Relaxed structures from a DFT study of P on Ge's site next to a vacancy of Si in SiGe (F-43m)

They can include metastable forms and reference structures, such as a clean host or a free molecule. Learned potentials proposed many of the starting structures, and made any amorphous part.

A periodic cell (Ge127PSi127, charge +1), relaxed in r2SCAN:
255
Lattice="-11.0935 11.0935 11.0935 11.0935 -11.0935 11.0935 11.0935 11.0935 -11.0935" pbc="T T T"
Ge 8.323 8.32 -8.316
Si 9.719 6.952 -6.92
Si 6.931 15.252 -6.929
Ge 8.346 5.561 -5.533
Ge 13.881 5.554 -5.54
Ge 5.549 8.315 -5.547
Ge 11.1 8.335 -5.54
Ge 8.315 11.095 -5.548
Ge 5.539 13.868 -5.539
Si 6.936 6.936 -4.158
Si 12.479 6.933 -4.16
Si 4.157 9.705 -4.159
Si 9.7 9.711 -4.161
Si 6.93 12.481 -4.159
Si 4.15 15.256 -4.152
Si 9.72 4.174 -4.142
Ge 8.324 2.778 -2.773
Ge 13.869 2.774 -2.771
Ge 5.549 5.546 -2.779
Ge 16.641 5.537 -2.777
Ge 11.1 5.554 -2.759
Ge 8.32 8.323 -2.771
Ge 13.862 8.316 -2.778
Ge 5.544 11.093 -2.773
Ge 11.083 11.096 -2.777
Ge 2.754 13.871 -2.753
Si 4.16 1.387 -1.388
Si 9.706 1.385 -1.387
Si 15.254 1.385 -1.385
Si 1.394 4.163 -1.396
Si 6.931 4.16 -1.387
Si 12.479 4.154 -1.382
Si 4.157 6.935 -1.389
Si 9.7 6.933 -1.382
Si 15.239 6.912 -1.401
Si 1.377 9.718 -1.376
Si 6.931 9.708 -1.385
Si 12.458 9.693 -1.4
Si 4.158 12.481 -1.386
Si 1.356 15.25 -1.358
Ge 2.772 0 -0.002
Ge 13.866 -0.002 0
Ge 0.007 2.774 -0.007
Ge 5.542 2.778 -0.001
Ge 11.091 2.769 0.002
Ge 16.641 2.772 0.001
Ge 8.315 5.545 0.002
Ge 13.863 5.537 0.002
Ge 2.76 5.563 -0.003
Ge 5.544 8.32 0
Ge 11.083 8.317 0.002
Ge 2.771 11.099 0.006
Ge 8.317 11.095 0.001
Ge 5.545 13.871 -0.004
Ge 2.767 16.639 0.003
Ge -0.002 19.408 0.003
Ge -0.046 13.868 0.054
Si 4.161 -1.385 1.385
Si 15.254 -1.388 1.387
Si 20.799 -1.387 1.385
Si 1.387 1.387 1.384
Si 6.934 1.388 1.386
Si 12.48 1.384 1.387
Si 18.028 1.386 1.388
Si -1.383 4.159 1.385
Si 4.151 4.17 1.387
Si 9.706 4.161 1.385
Si 15.254 4.157 1.389
Si 6.93 6.934 1.387
Si 12.479 6.933 1.379
Si 1.363 6.957 1.392
Si 4.158 9.708 1.387
Si 9.703 9.708 1.389
Si 1.384 12.485 1.391
Si 6.932 12.482 1.388
Si 4.159 15.253 1.385
Si 1.388 18.028 1.39
Si -1.416 15.225 1.516
Ge 2.775 -2.771 2.774
Ge -0.002 0.002 2.769
Ge 5.547 0.001 2.771
Ge 11.1 -0.007 2.774
Ge 16.635 -0.001 2.778
Ge -2.773 2.774 2.775
Ge 2.772 2.775 2.771
Ge 8.321 2.775 2.774
Ge 13.865 2.771 2.775
Ge -0.001 5.548 2.774
Ge 11.093 5.547 2.775
Ge 5.539 5.554 2.774
Ge 2.754 8.341 2.777
Ge 8.317 8.32 2.775
Ge 13.864 8.318 2.776
Ge -0.046 11.148 2.774
Ge 5.545 11.089 2.777
Ge 2.773 13.871 2.777
Ge 0.012 16.653 2.8
Si -1.415 12.609 4.132
Si -4.032 15.226 4.132
Si 9.706 -4.157 4.162
Si 1.385 -1.382 4.154
Si 6.935 -1.385 4.157
Si 12.488 -1.396 4.163
Si 18.025 -1.387 4.16
Si -1.387 1.385 4.16
Si 4.161 1.39 4.157
Si 9.71 1.385 4.158
Si 15.244 1.388 4.17
Si 1.389 4.16 4.162
Si 6.931 4.164 4.158
Si 12.482 4.163 4.16
Si -1.385 6.933 4.162
Si 4.15 6.942 4.162
Si 9.709 6.936 4.159
Si 1.356 9.736 4.156
Si 6.933 9.699 4.17
Si 4.159 12.479 4.16
Si 9.704 12.479 4.164
Si 1.404 15.267 4.173
Ge 8.322 -5.546 5.547
Ge 5.548 -2.777 5.536
Ge 2.769 0.002 5.536
Ge 8.319 0.003 5.544
Ge 0 2.776 5.547
Ge 5.549 2.773 5.544
Ge 11.092 2.774 5.548
Ge -2.773 5.548 5.546
Ge 8.32 5.546 5.548
Ge 13.867 5.551 5.548
Ge -0.004 8.328 5.543
Ge 11.097 8.321 5.548
Ge -2.772 11.148 5.503
Ge 2.767 11.096 5.546
Ge -5.493 13.869 5.503
Ge 5.548 13.863 5.545
Ge 11.094 -2.773 5.55
Ge 13.853 -0.003 5.562
Ge 2.773 5.548 5.55
Ge 5.543 8.307 5.562
Ge 8.32 11.086 5.554
Ge 0.013 13.894 5.561
Si 9.706 -6.931 6.936
Si 6.925 -4.161 6.932
Si 12.482 -4.158 6.935
Si 4.146 -1.4 6.911
Si 9.699 -1.379 6.94
Si 1.385 1.38 6.932
Si 6.929 1.383 6.934
Si -1.385 4.16 6.936
Si 4.167 4.153 6.94
Si 9.708 4.162 6.933
Si 1.387 6.936 6.935
Si 12.481 6.935 6.936
Si -4.154 6.956 6.912
Si -6.923 9.717 6.925
Si -1.39 9.735 6.904
Si 4.157 9.704 6.935
Si 9.709 9.698 6.942
Si -4.156 12.485 6.932
Si 1.388 12.483 6.936
Si 6.933 12.478 6.934
Si 4.164 15.248 6.933
Si -6.905 15.251 6.904
Si 12.458 1.393 6.956
Si 6.939 6.912 6.956
Ge 11.094 -5.543 8.321
Ge 8.321 -2.775 8.317
Ge 13.86 -2.77 8.323
Ge 5.526 -0.02 8.289
Ge -2.776 2.775 8.319
Ge 2.771 2.775 8.318
Ge 8.318 2.772 8.319
Ge 0.003 5.548 8.321
Ge 11.089 5.544 8.328
Ge -5.55 5.563 8.307
Ge -2.77 8.341 8.302
Ge 2.776 8.314 8.324
Ge 8.323 8.302 8.341
Ge -5.542 11.099 8.319
Ge -0.001 11.096 8.315
Ge 5.546 11.092 8.32
Ge -8.3 13.871 8.302
Ge 11.057 0.003 8.357
Ge 5.548 5.511 8.357
Si 6.935 -6.936 9.708
Si 9.699 -4.153 9.714
Si 6.894 -1.393 9.699
Si 4.153 1.348 9.7
Si -1.39 1.389 9.708
Si -4.16 4.17 9.698
Si 1.393 4.153 9.714
Si -6.936 6.935 9.705
Si -1.384 6.942 9.698
Si 4.17 6.924 9.717
Si 9.702 6.904 9.736
Si -9.706 9.705 9.704
Si -4.16 9.707 9.706
Si 1.388 9.704 9.705
Si 6.933 9.705 9.707
Si 9.636 1.399 9.77
Si 6.944 4.09 9.771
Ge 8.319 -5.549 11.096
Ge 5.527 -2.804 11.072
Ge 11.056 -2.735 11.095
Ge 2.742 -0.019 11.072
Ge 8.155 0.039 11.129
Ge 5.586 2.609 11.13
Ge -0.003 2.773 11.096
Ge 2.811 5.51 11.096
Ge 8.32 5.501 11.147
Ge -2.773 5.554 11.087
Ge -5.548 8.32 11.092
Ge 0.016 8.307 11.091
Ge 5.552 8.319 11.099
Ge -2.77 11.089 11.093
Ge 8.324 11.092 11.089
Si 4.152 -1.394 12.438
Si 6.929 -4.16 12.476
Si 9.635 -1.321 12.492
Si 1.386 1.383 12.476
Si 4.225 4.088 12.492
Si -1.389 4.164 12.478
Si -4.16 6.934 12.478
Si 1.41 6.911 12.486
Si 6.938 6.932 12.485
Si -1.377 9.698 12.481
Ge 5.576 0.031 13.713
Ge 5.549 -5.55 13.866
Ge 8.319 -2.775 13.865
Ge -0.004 0.003 13.866
Ge -2.773 2.775 13.868
Ge 2.771 2.773 13.865
P 8.308 2.762 13.857
Ge -5.546 5.545 13.863
Ge 0.001 5.546 13.867
Ge 5.6 5.502 13.868
Ge -2.772 8.32 13.864
Ge 2.793 8.302 13.87
Si 4.167 -4.153 15.247
Si 1.393 -1.379 15.246
Si 6.947 -1.324 15.186
Si 4.221 1.402 15.186
Si -6.93 6.933 15.248
Si 4.188 6.904 15.25
Si -4.163 4.161 15.254
Si 1.386 4.162 15.255
Ge 5.548 -2.737 16.605
Ge 2.809 0.002 16.605
Ge 0.001 2.774 16.639
Ge 2.78 5.544 16.637
Si 1.409 1.393 18.005
Ge 2.776 -2.77 19.408
Ge 0.015 -0.003 19.401
Ge -2.772 2.771 19.413
Si -1.378 1.387 20.792

A periodic cell (Ge127PSi127, charge +1), relaxed in HSE06:
255
Lattice="-11.1025 11.1025 11.1025 11.1025 -11.1025 11.1025 11.1025 11.1025 -11.1025" pbc="T T T"
Si 9.713 9.718 -9.713
Si 6.94 9.715 -6.936
Si 12.487 9.711 -6.94
Ge 13.873 5.55 -5.551
Ge 11.1 8.32 -5.552
Ge 5.556 13.876 -5.555
Ge 8.334 11.101 -5.545
Si 15.263 4.174 -4.155
Si 6.934 6.909 -4.193
Si 12.489 6.937 -4.162
Si 4.161 9.713 -4.162
Si 9.724 9.71 -4.157
Si 6.941 12.489 -4.164
Si 4.17 15.261 -4.166
Ge 5.547 5.529 -2.797
Ge 11.098 5.546 -2.785
Ge 8.328 8.306 -2.794
Ge 5.554 11.099 -2.778
Ge 2.788 13.875 -2.781
Ge 2.767 19.421 -2.761
Si 4.163 1.389 -1.389
Si 6.938 4.161 -1.392
Si 12.488 4.166 -1.392
Si 4.161 6.929 -1.4
Si 9.716 6.935 -1.393
Si 1.382 9.721 -1.381
Si 6.939 9.702 -1.4
Si 4.168 12.487 -1.388
Si 1.415 15.281 -1.405
Ge 2.777 0.004 0.001
Ge 19.428 0.002 0.001
Ge 0 2.778 -0.002
Ge 5.546 2.78 -0.002
Ge 11.102 2.776 -0.004
Ge 16.649 2.776 -0.006
Ge 8.326 5.55 -0.004
Ge 2.759 5.565 -0.004
Ge 13.878 5.557 0.001
Ge 5.55 8.318 -0.01
Ge 11.105 8.325 0.001
Ge 2.78 11.102 0.001
Ge 8.326 11.096 -0.007
Ge 0.04 13.9 -0.023
Ge 5.553 13.877 0
Ge 2.788 16.658 0.002
Ge 0.003 19.439 0.002
Si 15.26 -1.386 1.385
Si 1.386 1.39 1.387
Si 6.937 1.386 1.386
Si 12.489 1.387 1.384
Si 18.039 1.389 1.388
Si -1.389 4.166 1.387
Si 4.152 4.172 1.386
Si 9.713 4.161 1.384
Si 15.266 4.163 1.385
Si 6.938 6.937 1.383
Si 12.487 6.936 1.389
Si 1.364 6.963 1.392
Si 4.166 9.709 1.385
Si 9.713 9.714 1.384
Si 1.391 12.493 1.383
Si 6.94 12.489 1.388
Si 4.168 15.264 1.39
Si 1.389 18.041 1.38
Ge 2.775 -2.777 2.777
Ge 13.878 -2.778 2.776
Ge 19.427 -2.773 2.775
Ge 0.001 0.002 2.777
Ge 5.55 -0.002 2.775
Ge 11.103 -0.003 2.772
Ge 16.652 -0.001 2.776
Ge -2.771 2.776 2.778
Ge 2.767 2.783 2.775
Ge 8.325 2.773 2.772
Ge 13.879 2.773 2.77
Ge 11.099 5.548 2.774
Ge -0.022 5.571 2.778
Ge 5.549 5.551 2.772
Ge 16.649 5.551 2.778
Ge 2.775 8.326 2.775
Ge 8.324 8.327 2.77
Ge 13.86 8.311 2.805
Ge 0.009 11.101 2.775
Ge 5.551 11.101 2.776
Ge 11.099 11.097 2.779
Ge 2.78 13.875 2.775
Ge 0.002 16.654 2.776
Si -1.448 12.469 4.092
Si 15.264 -4.164 4.165
Si 6.94 -1.392 4.161
Si 12.487 -1.389 4.166
Si -1.38 1.387 4.172
Si 4.158 1.389 4.16
Si 9.713 1.384 4.159
Si 15.265 1.389 4.162
Si -4.162 4.163 4.161
Si 1.378 4.173 4.164
Si 6.936 4.161 4.158
Si 12.49 4.158 4.156
Si 4.164 6.935 4.164
Si 9.709 6.938 4.156
Si 15.251 6.919 4.176
Si -1.418 6.97 4.158
Si 1.392 9.71 4.166
Si 6.94 9.714 4.162
Si 12.468 9.7 4.177
Si 4.166 12.492 4.167
Si 1.382 15.258 4.156
Si -1.396 18.032 4.155
Si 4.161 18.038 4.163
Ge 16.653 -2.778 5.55
Ge 8.324 -0.001 5.548
Ge 5.551 2.772 5.546
Ge 11.106 2.772 5.54
Ge -2.779 5.557 5.549
Ge 8.324 5.553 5.54
Ge -0.008 8.329 5.547
Ge -2.834 11.099 5.503
Ge 8.324 11.107 5.549
Ge -0.04 13.874 5.511
Ge -2.78 16.605 5.504
Ge 8.328 -5.534 5.571
Ge 5.55 -2.775 5.553
Ge 11.1 -2.777 5.556
Ge 2.776 -0.002 5.552
Ge 13.878 -0.003 5.551
Ge 0.012 2.778 5.565
Ge 13.87 5.535 5.558
Ge 2.773 5.55 5.554
Ge 5.548 8.327 5.55
Ge 11.085 8.318 5.559
Ge 2.775 11.102 5.55
Ge 5.55 13.886 5.559
Si 9.716 -6.935 6.941
Si 12.489 -4.167 6.939
Si 4.161 -1.391 6.938
Si 9.707 -1.38 6.947
Si 6.942 1.391 6.936
Si 12.492 1.394 6.938
Si -1.387 4.165 6.939
Si 4.169 4.155 6.943
Si 9.73 4.177 6.915
Si -4.167 6.938 6.939
Si 1.384 6.938 6.939
Si 6.947 6.941 6.936
Si 12.49 6.939 6.937
Si -1.418 9.718 6.906
Si 4.164 9.712 6.941
Si 9.709 9.721 6.938
Si -4.169 12.484 6.935
Si 1.363 12.485 6.914
Si 6.938 12.493 6.94
Si -1.399 15.253 6.926
Si 6.934 -4.135 6.968
Si 1.407 1.38 6.96
Si -6.954 9.7 6.958
Ge 8.326 -8.325 8.327
Ge 5.547 -5.531 8.348
Ge 11.098 -5.544 8.33
Ge 2.778 -2.774 8.334
Ge 13.873 -2.778 8.327
Ge 0.017 -0.005 8.346
Ge 5.555 -0.001 8.322
Ge 11.105 -0.002 8.325
Ge -2.775 2.776 8.325
Ge 8.35 2.791 8.291
Ge -5.551 5.549 8.327
Ge 0.004 5.548 8.328
Ge 5.545 5.556 8.321
Ge 11.108 5.555 8.321
Ge -2.779 8.328 8.319
Ge 2.773 8.323 8.326
Ge 8.324 8.337 8.323
Ge -5.556 11.098 8.326
Ge -0.022 11.099 8.306
Ge 5.549 11.105 8.326
Ge 11.099 11.102 8.329
Ge -2.782 13.872 8.323
Ge 2.759 13.88 8.312
Ge 8.323 -2.73 8.374
Ge 2.806 2.776 8.361
Si 9.713 -9.712 9.715
Si 6.938 -6.937 9.715
Si 12.488 -6.936 9.711
Si 9.704 -4.152 9.726
Si 4.168 -4.131 9.744
Si 1.415 -1.386 9.742
Si -1.388 1.386 9.713
Si 9.73 1.434 9.706
Si -4.162 4.162 9.714
Si 1.393 4.152 9.724
Si 6.994 4.182 9.695
Si -6.932 6.94 9.718
Si -1.387 6.938 9.711
Si 4.169 6.934 9.721
Si 9.73 6.962 9.699
Si -9.715 9.72 9.719
Si -4.162 9.715 9.713
Si 1.378 9.712 9.703
Si 6.936 9.718 9.715
Si -1.389 12.489 9.711
Si 4.152 12.49 9.705
Si 6.924 -1.305 9.792
Si 4.219 1.36 9.767
Ge 8.321 -5.549 11.107
Ge 11.063 -2.737 11.105
Ge -0.003 2.769 11.107
Ge 5.659 2.786 11.091
Ge 2.806 5.516 11.101
Ge -2.775 5.552 11.101
Ge 8.35 5.585 11.085
Ge -5.547 8.329 11.103
Ge 0.012 8.311 11.098
Ge 5.551 8.33 11.104
Ge -2.772 11.098 11.1
Ge 2.767 11.102 11.094
Ge 5.548 -2.728 11.161
Ge 2.814 -0.008 11.162
Ge 8.302 0.18 11.154
Si 9.73 4.171 12.442
Si 6.934 -4.161 12.495
Si 9.655 -1.318 12.51
Si 1.385 1.383 12.494
Si 4.219 4.11 12.517
Si -1.388 4.163 12.491
Si -4.161 6.938 12.49
Si 1.407 6.917 12.496
Si 6.942 6.941 12.485
Si -6.94 9.714 12.488
Si -1.38 9.705 12.49
Si 4.188 -1.362 12.625
Ge 8.301 2.723 13.697
Ge 8.269 -2.729 13.881
P 5.554 0.008 13.868
Ge 2.814 2.715 13.884
Ge -2.776 2.781 13.883
Ge 0.016 5.53 13.882
Ge -5.549 5.552 13.88
Ge 5.555 5.555 13.878
Ge -2.769 8.319 13.878
Si 6.803 -1.359 15.235
Si 4.188 1.251 15.238
Si 6.924 4.084 15.182
Si -1.389 1.39 15.265
Si 1.415 4.134 15.263
Si -4.164 4.174 15.278
Si -1.379 6.931 15.269
Ge 5.548 2.715 16.605
Ge 5.521 -2.79 16.666
Ge 2.758 -0.031 16.668
Ge 0.003 2.773 16.654
Ge 2.778 5.543 16.65
Si 1.384 1.385 18.043
Si 4.168 4.133 18.008
Ge 2.776 2.773 19.422

A periodic cell (Ge127PSi127, charge +1), relaxed in HSE06:
255
Lattice="-11.1025 11.1025 11.1025 11.1025 -11.1025 11.1025 11.1025 11.1025 -11.1025" pbc="T T T"
Si 9.713 9.716 -9.711
Ge 8.325 8.327 -8.326
Ge 13.877 8.325 -8.325
Si 15.264 6.938 -6.936
Si 6.939 9.714 -6.937
Si 12.487 9.709 -6.938
Ge 11.098 8.317 -5.553
Ge 5.556 13.877 -5.557
Ge 13.874 5.551 -5.549
Ge 8.332 11.1 -5.547
Si 15.265 4.178 -4.152
Si 6.936 6.895 -4.206
Si 12.489 6.938 -4.161
Si 4.162 9.712 -4.162
Si 9.72 9.707 -4.16
Si 6.94 12.489 -4.166
Si 4.172 15.263 -4.168
Ge 5.548 5.527 -2.8
Ge 11.096 5.545 -2.787
Ge 8.325 8.298 -2.802
Ge 5.554 11.098 -2.779
Ge 2.792 13.876 -2.783
Ge 2.767 19.423 -2.761
Si 4.162 1.39 -1.39
Si 6.937 4.16 -1.394
Si 12.489 4.168 -1.392
Si 4.162 6.928 -1.402
Si 9.713 6.933 -1.395
Si 1.384 9.721 -1.38
Si 6.939 9.697 -1.405
Si 4.17 12.487 -1.388
Si 9.709 12.488 -1.39
Si 1.424 15.284 -1.406
Ge 2.776 0.004 0.001
Ge 19.428 0.002 0.004
Ge 0 2.779 -0.002
Ge 5.545 2.779 -0.003
Ge 11.103 2.778 -0.004
Ge 16.648 2.779 -0.003
Ge 8.325 5.548 -0.005
Ge 2.761 5.564 -0.003
Ge 13.879 5.561 0.002
Ge 5.551 8.317 -0.011
Ge 11.1 8.323 0.001
Ge 2.782 11.103 0.002
Ge 8.323 11.094 -0.008
Ge 0.051 13.905 -0.027
Ge 5.553 13.878 0
Ge 2.792 16.661 0.002
Ge 0.003 19.437 0.004
Si 4.161 -1.388 1.387
Si 15.259 -1.386 1.387
Si 1.385 1.391 1.388
Si 6.935 1.387 1.387
Si 12.488 1.388 1.385
Si 18.038 1.389 1.389
Si 4.153 4.171 1.386
Si 9.711 4.161 1.385
Si 15.264 4.166 1.386
Si 6.937 6.936 1.383
Si 12.483 6.936 1.39
Si 1.367 6.962 1.392
Si 4.168 9.709 1.384
Si 9.709 9.713 1.385
Si 1.395 12.494 1.385
Si 6.939 12.49 1.389
Si 4.17 15.267 1.392
Si 1.389 18.039 1.382
Ge 8.332 -2.78 2.779
Ge 13.879 -2.779 2.779
Ge 0.001 0.001 2.778
Ge 5.549 -0.001 2.776
Ge 11.104 -0.002 2.775
Ge 16.651 0 2.777
Ge -2.773 2.778 2.776
Ge 2.767 2.783 2.775
Ge 8.325 2.772 2.774
Ge 13.878 2.775 2.772
Ge 5.55 5.549 2.772
Ge 11.097 5.547 2.776
Ge -0.022 5.573 2.777
Ge 2.78 8.325 2.775
Ge 8.322 8.326 2.772
Ge 13.854 8.312 2.806
Ge 0.022 11.096 2.783
Ge 5.551 11.102 2.777
Ge 11.092 11.097 2.782
Ge 2.782 13.877 2.776
Ge 0.001 16.647 2.774
Si -1.434 12.47 4.093
Si 9.72 -4.167 4.172
Si 6.939 -1.39 4.165
Si 12.487 -1.389 4.169
Si -1.385 1.387 4.168
Si 4.156 1.389 4.162
Si 9.713 1.385 4.162
Si 15.264 1.389 4.164
Si 1.376 4.174 4.163
Si 6.936 4.16 4.16
Si 12.489 4.159 4.159
Si 4.166 6.934 4.164
Si 9.707 6.937 4.158
Si 15.25 6.922 4.175
Si -1.418 6.973 4.158
Si 1.401 9.708 4.17
Si 6.94 9.715 4.164
Si 12.463 9.7 4.178
Si 4.168 12.494 4.169
Si 1.384 15.259 4.157
Si -1.396 18.025 4.153
Ge 16.654 -2.782 5.549
Ge 5.55 2.772 5.547
Ge 11.106 2.772 5.544
Ge -2.781 5.56 5.547
Ge 8.324 5.55 5.543
Ge -0.006 8.331 5.547
Ge -2.828 11.102 5.499
Ge -0.034 13.872 5.512
Ge -2.785 16.582 5.482
Ge 8.325 -5.525 5.581
Ge 5.551 -2.773 5.558
Ge 11.098 -2.774 5.562
Ge 2.776 -0.003 5.555
Ge 8.325 0 5.552
Ge 13.877 -0.002 5.553
Ge 0.004 2.781 5.559
Ge 13.87 5.537 5.558
Ge 2.77 5.553 5.552
Ge 5.547 8.327 5.551
Ge 11.082 8.318 5.561
Ge 2.78 11.103 5.554
Ge 8.322 11.107 5.553
Ge 5.551 13.889 5.562
Si 9.713 -6.931 6.946
Si 12.489 -4.166 6.941
Si 4.164 -1.389 6.946
Si 6.942 1.393 6.938
Si 12.491 1.394 6.942
Si -1.392 4.167 6.936
Si 4.166 4.156 6.939
Si 9.729 4.175 6.921
Si -4.168 6.943 6.935
Si 1.383 6.939 6.939
Si 6.948 6.943 6.935
Si 12.49 6.94 6.938
Si -1.418 9.72 6.905
Si 4.166 9.714 6.944
Si 9.707 9.72 6.941
Si -4.168 12.484 6.931
Si 1.368 12.487 6.916
Si 6.937 12.495 6.943
Si -1.398 15.251 6.921
Si 6.936 -4.121 6.983
Si 9.707 -1.377 6.956
Si 1.393 1.378 6.95
Si -6.955 9.703 6.956
Ge 8.325 -8.322 8.331
Ge 11.096 -5.539 8.333
Ge 2.777 -2.773 8.336
Ge 13.874 -2.777 8.328
Ge 0.01 -0.007 8.345
Ge 5.564 -0.001 8.33
Ge 11.104 0.002 8.334
Ge -2.778 2.777 8.324
Ge 2.781 2.785 8.343
Ge 8.356 2.78 8.299
Ge -5.551 5.553 8.325
Ge -0.004 5.553 8.326
Ge 5.537 5.562 8.317
Ge 11.11 5.554 8.324
Ge -2.781 8.332 8.318
Ge 2.77 8.327 8.326
Ge 8.324 8.335 8.328
Ge -5.557 11.101 8.324
Ge -0.022 11.102 8.305
Ge 5.55 11.106 8.329
Ge 11.097 11.103 8.331
Ge -2.782 13.872 8.32
Ge 2.761 13.882 8.314
Ge 5.548 -5.526 8.352
Ge 8.318 -2.706 8.399
Si 9.711 -9.711 9.718
Si 6.937 -6.933 9.719
Si 12.489 -6.934 9.71
Si 4.17 -4.124 9.748
Si 9.704 -4.145 9.73
Si 1.407 -1.39 9.741
Si 4.178 1.348 9.739
Si 9.733 1.429 9.726
Si -4.163 4.165 9.714
Si 1.378 4.156 9.722
Si 7.004 4.192 9.686
Si -6.93 6.944 9.718
Si -1.392 6.942 9.711
Si 4.166 6.94 9.722
Si 9.729 6.957 9.703
Si -9.716 9.72 9.72
Si -4.163 9.719 9.713
Si 1.376 9.716 9.704
Si 6.936 9.719 9.718
Si -1.389 12.492 9.71
Si 4.153 12.492 9.708
Si 6.939 -1.264 9.837
Ge 5.522 2.88 10.998
Ge 8.321 -5.544 11.109
Ge 11.069 -2.736 11.109
Ge -0.012 2.771 11.108
Ge 2.781 5.535 11.093
Ge -2.778 5.555 11.102
Ge 8.356 5.579 11.099
Ge -5.546 8.333 11.104
Ge 0.004 8.319 11.098
Ge 5.55 8.332 11.107
Ge -2.773 11.103 11.1
Ge 2.767 11.103 11.095
Ge 5.551 -2.717 11.164
Ge 2.799 -0.012 11.166
Ge 8.304 0.244 11.241
Si 9.733 4.153 12.45
Si 9.713 -6.934 12.489
Si 6.935 -4.155 12.497
Si 9.669 -1.317 12.511
Si 1.374 1.384 12.494
Si 4.178 4.139 12.531
Si -1.393 4.166 12.493
Si -4.163 6.942 12.492
Si 1.393 6.928 12.501
Si 6.942 6.94 12.485
Si -1.385 9.71 12.492
Si 4.182 -1.361 12.626
Ge 8.304 2.638 13.635
Ge 5.546 -5.548 13.88
Ge 8.274 -2.723 13.879
P 5.543 0.014 13.864
Ge 2.799 2.713 13.89
Ge -2.78 2.784 13.887
Ge 0.01 5.534 13.886
Ge 5.564 5.548 13.879
Ge -5.549 5.555 13.883
Si 6.939 4.041 15.143
Si 6.806 -1.35 15.229
Si 4.182 1.252 15.24
Si 6.94 -6.937 15.262
Si -1.393 1.391 15.268
Si 1.407 4.137 15.268
Si -4.164 4.181 15.284
Si 4.164 6.933 15.268
Ge 5.551 2.714 16.596
Ge 5.521 -2.783 16.661
Ge 2.752 -0.03 16.669
Ge -0.003 2.775 16.658
Ge 2.777 5.543 16.652
Si 1.381 1.386 18.045
Si 4.17 4.13 18.003
Ge 2.776 2.774 19.42
